Relaxed point defects in Al2O3 (R-3c)

Each is one defect in a periodic cell, named by the atoms that it adds and removes. Nearby atoms may have rearranged, and its site needn't be the most stable one. Unless it was free, the lattice is the bulk crystal's, which may come from another functional.

One interstitial Be atom (Al32BeO48), relaxed in r2SCAN with the lattice free:
81
Lattice="4.7718 8.265 0 4.7718 -8.265 0 0 5.51 -8.8309" pbc="T T T"
Al 2.395 4.134 -8.628
Al 7.15 4.137 -8.628
Al 4.77 8.253 -8.628
Al 4.772 -0.002 -8.51
O 8.061 2.699 -7.983
O 0.694 4.064 -7.983
O 5.56 9.761 -7.983
O 5.695 -1.4 -7.717
O 3.099 -0.103 -7.717
O 5.521 1.497 -7.717
O 3.284 2.763 -7.717
O 5.507 4.015 -7.742
O 3.111 5.618 -7.742
O 7.893 5.593 -7.717
O 5.697 6.892 -7.742
O 3.138 8.169 -7.717
Be 4.772 11.018 -7.294
Al 4.778 -2.867 -6.862
Al 2.287 1.425 -6.862
Al 7.249 1.437 -6.862
Al 4.772 5.508 -6.887
Al 4.782 2.725 -6.388
Al 2.356 6.891 -6.388
Al 7.177 6.909 -6.388
O 4.034 -1.456 -5.514
O 6.399 0.086 -5.514
O 3.882 1.364 -5.514
O 6.465 2.657 -5.542
O 4.077 4.236 -5.526
O 1.456 5.467 -5.542
O 6.22 5.543 -5.526
O 4.017 6.745 -5.526
O 6.394 8.4 -5.542
O 1.835 2.635 -5.317
O 8.728 4.401 -5.317
O 3.752 9.488 -5.317
Al 4.772 11.018 -5.294
Al 4.772 -0.002 -4.684
Al 2.459 4.174 -4.635
Al 7.083 4.172 -4.635
Al 4.773 8.178 -4.635
Al 4.772 5.508 -4.209
Al 4.727 -2.698 -4.131
Al 7.128 1.307 -4.131
Al 2.459 1.384 -4.131
O 5.663 -4.166 -3.326
O 5.5 -1.259 -3.306
O 3.319 -0.004 -3.306
O 0.72 1.308 -3.326
O 5.496 1.257 -3.306
O 7.932 2.852 -3.326
O 5.701 4.131 -3.339
O 3.115 5.391 -3.339
O 5.499 7.001 -3.339
O 3.102 -2.837 -3.25
O 8.062 -0.031 -3.25
O 3.151 2.862 -3.25
Al 2.38 -1.356 -2.455
Al 7.14 -1.396 -2.455
Al 4.794 2.746 -2.455
Al 4.772 -5.512 -2.337
Al 4.772 -0.002 -1.956
Al 2.378 4.1 -1.977
Al 7.188 4.139 -1.977
Al 4.75 8.285 -1.977
O 6.392 -2.655 -1.168
O 1.663 -0.079 -1.168
O 6.259 2.728 -1.168
O 4.048 3.995 -1.201
O 6.443 5.638 -1.201
O 3.823 6.891 -1.201
O 4.038 -4.249 -1.078
O 3.851 -1.372 -1.089
O 6.418 -0.114 -1.089
O 4.046 1.48 -1.089
O 8.816 1.486 -1.078
O 1.46 2.757 -1.078
Al 4.772 5.508 -0.544
Al 4.778 -2.757 -0.234
Al 2.383 1.37 -0.234
Al 7.154 1.381 -0.234
